Relaxed structures from a DFT study of WP2 (Cmc21)

They can include metastable forms and reference structures, such as a clean host or a free molecule. Learned potentials proposed many of the starting structures, and made any amorphous part.

A crystal (WP2), relaxed in rev-vdW-DF2:
{"group": "Cmc2_1", "cell": {"a": 3.181, "b": 11.203, "c": 5.002}, "sites": [["P", "4a", 0, 0.0696, 0.8825], ["P", "4a", 0, 0.2018, 0.2002], ["W", "4a", 0, 0.4067, 0.0003]]}

A crystal (WP2), relaxed in rev-vdW-DF2:
{"group": "C2/m", "cell": {"a": 8.536, "b": 3.19, "c": 7.485, "beta": 119.28}, "sites": [["P", "4i", 0.0994, 0.5, 0.398], ["P", "4i", 0.1382, 0, 0.0254], ["W", "4i", 0.1578, 0, 0.7064]]}
